Relaxed surfaces of SnNi8Ir18 (Immm)

Miller indices refer to the conventional cell with roughly a = 8.2 Å, b = 11.1 Å, c = 7.9 Å. A slab's termination, or an adsorbate's site, needn't be the most stable one. Unless it was free, the lattice is the bulk crystal's, which may come from another functional.

A (110) slab (36 Ir, 16 Ni and 2 Sn atoms), relaxed in r2SCAN with the first 18 atoms held:
54
Lattice="7.9336 0 0 3.9668 6.9186 0 0 0 25.2985" pbc="T T F"
Ni 7.934 1.621 11.52
Ir 5.299 6.197 11.522
Ir 10.568 6.197 11.522
Ir 2.658 1.596 11.555
Ir 5.276 1.596 11.555
Ni 3.967 3.904 11.557
Ir 6.621 3.9 11.554
Ir 9.247 3.9 11.554
Ni 7.934 6.214 11.552
Sn 0 0 13.749
Ir 2.7 0 13.749
Ir 5.234 0 13.749
Ni 3.967 2.307 13.742
Ir 6.601 2.342 13.749
Ir 9.266 2.342 13.749
Ir 2.635 4.577 13.749
Ir 5.299 4.577 13.749
Ni 7.934 4.611 13.757
Sn 7.934 4.792 6.433
Ir 2.661 0.223 7.249
Ir 5.272 0.223 7.249
Ni 3.967 2.481 7.248
Ni 7.934 0.155 7.269
Ir 6.616 2.448 7.254
Ir 9.251 2.448 7.254
Ir 5.249 4.778 7.264
Ir 10.618 4.778 7.264
Ir 1.306 0.875 9.387
Ni 3.967 0.889 9.423
Ir 6.627 0.875 9.387
Ir 2.656 3.204 9.381
Ir 5.278 3.204 9.381
Ni 7.934 3.197 9.41
Ni 3.967 5.495 9.427
Ir 6.661 5.493 9.36
Ir 9.206 5.493 9.36
Ni 3.967 0.704 15.902
Ir 2.675 3.018 15.937
Ir 5.258 3.018 15.937
Ni 7.934 3.013 15.885
Ni 3.967 5.29 15.935
Ir 6.636 5.324 15.928
Ir 9.231 5.324 15.928
Ir 1.329 0.744 16.003
Ir 6.604 0.744 16.003
Ir 6.631 3.74 18.045
Ir 9.237 3.74 18.045
Ir 2.688 1.448 18.088
Ir 5.245 1.448 18.088
Ni 7.934 1.442 18.095
Ni 3.967 3.753 18.092
Ir 5.278 6.039 18.058
Ni 7.934 6.043 18.072
Ir 10.589 6.039 18.058

A (011) slab (36 Ir, 16 Ni and 2 Sn atoms), relaxed in r2SCAN with the first 18 atoms held:
54
Lattice="7.9751 0 0 -3.8231 6.999 0 0 0 25.1238" pbc="T T F"
Ir -2.48 6.202 11.438
Ir 2.706 1.549 11.473
Ir 0.037 1.58 11.459
Ni 5.36 1.552 11.485
Ni -1.239 3.881 11.481
Ir 1.421 3.888 11.492
Ir 4.09 3.881 11.473
Ni 0.152 6.226 11.481
Ir 2.783 6.21 11.459
Sn 0 0 13.641
Ir 2.694 0.003 13.649
Ir 4.037 2.336 13.647
Ir -1.289 2.366 13.632
Ni 1.406 2.37 13.641
Ni 2.746 4.629 13.641
Ir 5.441 4.633 13.649
Ir 0.115 4.663 13.634
Ir 1.458 6.996 13.632
Sn 0.131 4.653 6.671
Ir 2.658 0.036 7.24
Ir 5.395 4.649 7.24
Ni 5.339 0.045 7.261
Ir 1.426 2.283 7.27
Ir 4.03 2.34 7.272
Ni 6.671 2.292 7.261
Ir 2.832 4.653 7.27
Ir -3.782 6.974 7.307
Ir 6.671 0.774 9.321
Ir 0.076 3.117 9.304
Ir -1.159 5.418 9.344
Ir 1.453 5.438 9.304
Ni 1.364 0.771 9.386
Ir 4.032 0.753 9.36
Ni 2.716 3.12 9.378
Ir 5.423 3.1 9.36
Ni 4.129 5.432 9.386
Ni -1.216 5.452 15.742
Ni 3.996 0.786 15.755
Ir 0.066 3.117 15.815
Ir 2.707 3.125 15.79
Ni 5.377 3.116 15.755
Ir 1.448 5.447 15.815
Ir 1.346 0.817 15.852
Ir 6.628 0.799 15.903
Ir 4.081 5.426 15.852
Ir -1.281 3.915 17.835
Ir 0.101 6.247 17.835
Ni 0.033 1.574 17.907
Ir 2.717 1.57 17.912
Ir 5.302 1.586 17.895
Ni 1.41 3.895 17.882
Ir 4.077 3.862 17.912
Ir -2.508 6.219 17.894
Ni 2.787 6.215 17.907

A (310) slab (72 Ir, 32 Ni and 4 Sn atoms), relaxed in r2SCAN:
108
Lattice="7.9336 0 0 3.9668 17.273 0 0 0 24.0134" pbc="T T F"
Sn 7.934 12.382 7.043
Ni 3.967 3.292 7.34
Ir 1.257 3.227 7.353
Ir 6.677 3.227 7.353
Ir 2.7 9.103 7.353
Ir 5.234 9.103 7.353
Ni 7.934 9.181 7.378
Ir 6.662 14.841 7.373
Ir 9.206 14.841 7.373
Ni 3.967 14.9 7.398
Ni 3.967 7.005 8.036
Ir 6.655 7.1 8.104
Ir 9.212 7.1 8.104
Ir 5.227 12.857 8.145
Ir 10.641 12.857 8.145
Ni 7.934 1.191 8.179
Ir 2.694 1.265 8.157
Ir 5.24 1.265 8.157
Ir 2.634 4.907 8.706
Ir 5.3 4.907 8.706
Ir 6.632 10.763 8.844
Ir 9.235 10.763 8.844
Ni 7.934 4.94 8.876
Ni 3.967 10.718 8.934
Ir 5.263 16.419 8.903
Ni 7.934 16.425 8.95
Ir 10.605 16.419 8.903
Ir 2.607 8.603 9.831
Ir 5.327 8.603 9.831
Ir 1.322 2.756 9.853
Ni 3.967 2.786 9.905
Ir 6.611 2.756 9.853
Ni 7.934 8.572 9.878
Ni 3.967 14.294 9.935
Ir 6.645 14.262 9.869
Ir 9.222 14.262 9.869
Sn 3.967 6.391 10.614
Ir 2.649 0.602 10.737
Ir 5.285 0.602 10.737
Ni 7.934 0.62 10.704
Ir 6.649 6.363 10.671
Ir 9.218 6.363 10.671
Ir 5.287 12.134 10.699
Ni 7.934 12.141 10.691
Ir 10.58 12.134 10.699
Ni 7.934 4.269 11.527
Ni 3.967 10.026 11.536
Ir 2.644 4.227 11.583
Ir 5.289 4.227 11.583
Ir 6.634 10.042 11.572
Ir 9.233 10.042 11.572
Ir 5.305 15.741 11.559
Ir 10.562 15.741 11.559
Ni 7.934 15.78 11.57
Ir 1.322 2.169 12.431
Ir 6.611 2.169 12.431
Ni 7.934 7.889 12.444
Ir 6.634 13.628 12.442
Ir 9.233 13.628 12.442
Ni 3.967 2.128 12.486
Ir 2.628 7.928 12.454
Ir 5.305 7.928 12.454
Ni 3.967 13.643 12.477
Ir 2.682 0.033 13.343
Ir 5.252 0.033 13.343
Ni 3.967 5.776 13.309
Ir 6.615 5.795 13.277
Ir 9.252 5.795 13.277
Ir 5.287 11.535 13.314
Ni 7.934 11.529 13.323
Ir 10.58 11.535 13.314
Sn 7.934 0.006 13.4
Ni 7.934 3.61 14.109
Ni 3.967 9.376 14.078
Ir 6.645 9.408 14.144
Ir 9.222 9.408 14.144
Ni 7.934 15.098 14.135
Ir 2.645 3.64 14.161
Ir 5.289 3.64 14.161
Ir 5.327 15.066 14.182
Ir 10.541 15.066 14.182
Ni 3.967 1.457 15.137
Ni 7.934 7.244 15.064
Ir 2.671 7.25 15.111
Ir 5.263 7.25 15.111
Ni 3.967 12.951 15.079
Ir 6.632 12.907 15.17
Ir 9.235 12.907 15.17
Ir 1.333 1.489 15.307
Ir 6.6 1.489 15.307
Ni 3.967 5.206 15.834
Ir 1.273 5.132 15.856
Ir 6.661 5.132 15.856
Ir 2.707 10.813 15.869
Ir 5.227 10.813 15.869
Ir 6.655 16.57 15.909
Ir 9.212 16.57 15.909
Ni 3.967 16.665 15.977
Ni 3.967 8.77 16.615
Ir 6.662 8.829 16.641
Ir 9.206 8.829 16.641
Ni 7.934 14.489 16.636
Ni 7.934 3.105 16.673
Ir 2.71 3.17 16.66
Ir 5.223 3.17 16.66
Ir 5.234 14.567 16.66
Ir 10.633 14.567 16.66
Sn 7.934 11.288 16.971

A (001) slab (54 Ir, 24 Ni and 3 Sn atoms), relaxed in r2SCAN with the first 27 atoms held:
81
Lattice="8.1379 0 0 0 11.1912 0 0 0 24.9532" pbc="T T F"
Ni 1.363 1.862 11.127
Ni 4.069 1.868 11.127
Ni 6.775 1.862 11.127
Ni 1.313 5.596 11.127
Sn 4.069 5.596 11.127
Ni 6.825 5.596 11.127
Ni 1.363 9.329 11.127
Ni 4.069 9.323 11.127
Ni 6.775 9.329 11.127
Ir 0 0 12.394
Ir 2.713 0 12.436
Ir 5.425 0 12.436
Ir 0 3.732 12.44
Ir 0 7.459 12.44
Ir 2.692 3.702 12.459
Ir 5.446 3.702 12.459
Ir 2.692 7.489 12.459
Ir 5.446 7.489 12.459
Ir 1.377 1.894 13.761
Ir 4.069 1.864 13.781
Ir 6.761 1.894 13.761
Ir 1.356 5.596 13.784
Ir 4.069 5.596 13.826
Ir 6.782 5.596 13.784
Ir 1.377 9.297 13.761
Ir 4.069 9.327 13.781
Ir 6.761 9.297 13.761
Sn 0 0 6.84
Ni 2.728 0 7.319
Ni 5.41 0 7.319
Ni 2.713 3.728 7.339
Ni 5.425 3.728 7.339
Ni 2.713 7.464 7.339
Ni 5.425 7.464 7.339
Ni 0 3.761 7.362
Ni 0 7.43 7.362
Ir 4.069 5.596 8.387
Ir 4.069 1.842 8.479
Ir 1.355 1.87 8.464
Ir 6.783 1.87 8.464
Ir 1.367 5.596 8.496
Ir 6.771 5.596 8.496
Ir 1.355 9.321 8.464
Ir 4.069 9.349 8.479
Ir 6.783 9.321 8.464
Ir 0 0 9.81
Ir 2.701 0 9.823
Ir 5.437 0 9.823
Ir 0 3.714 9.838
Ir 2.689 3.675 9.805
Ir 5.449 3.675 9.805
Ir 0 7.477 9.838
Ir 2.689 7.516 9.805
Ir 5.449 7.516 9.805
Ni 2.764 0 15.013
Ni 5.374 0 15.013
Ni 0 3.73 15.02
Ni 2.706 3.729 15.021
Ni 5.432 3.729 15.021
Ni 0 7.461 15.02
Ni 2.706 7.462 15.021
Ni 5.432 7.462 15.021
Sn 0 0 15.068
Ir 1.36 5.596 16.41
Ir 4.069 5.596 16.448
Ir 6.778 5.596 16.41
Ir 4.069 1.885 16.47
Ir 4.069 9.306 16.47
Ir 1.38 1.924 16.581
Ir 6.758 1.924 16.581
Ir 1.38 9.267 16.581
Ir 6.758 9.267 16.581
Ir 2.72 0 17.571
Ir 5.418 0 17.571
Ir 0 3.792 17.597
Ir 2.736 3.784 17.594
Ir 5.402 3.784 17.594
Ir 0 7.399 17.597
Ir 2.736 7.407 17.594
Ir 5.402 7.407 17.594
Ir 0 0 17.653
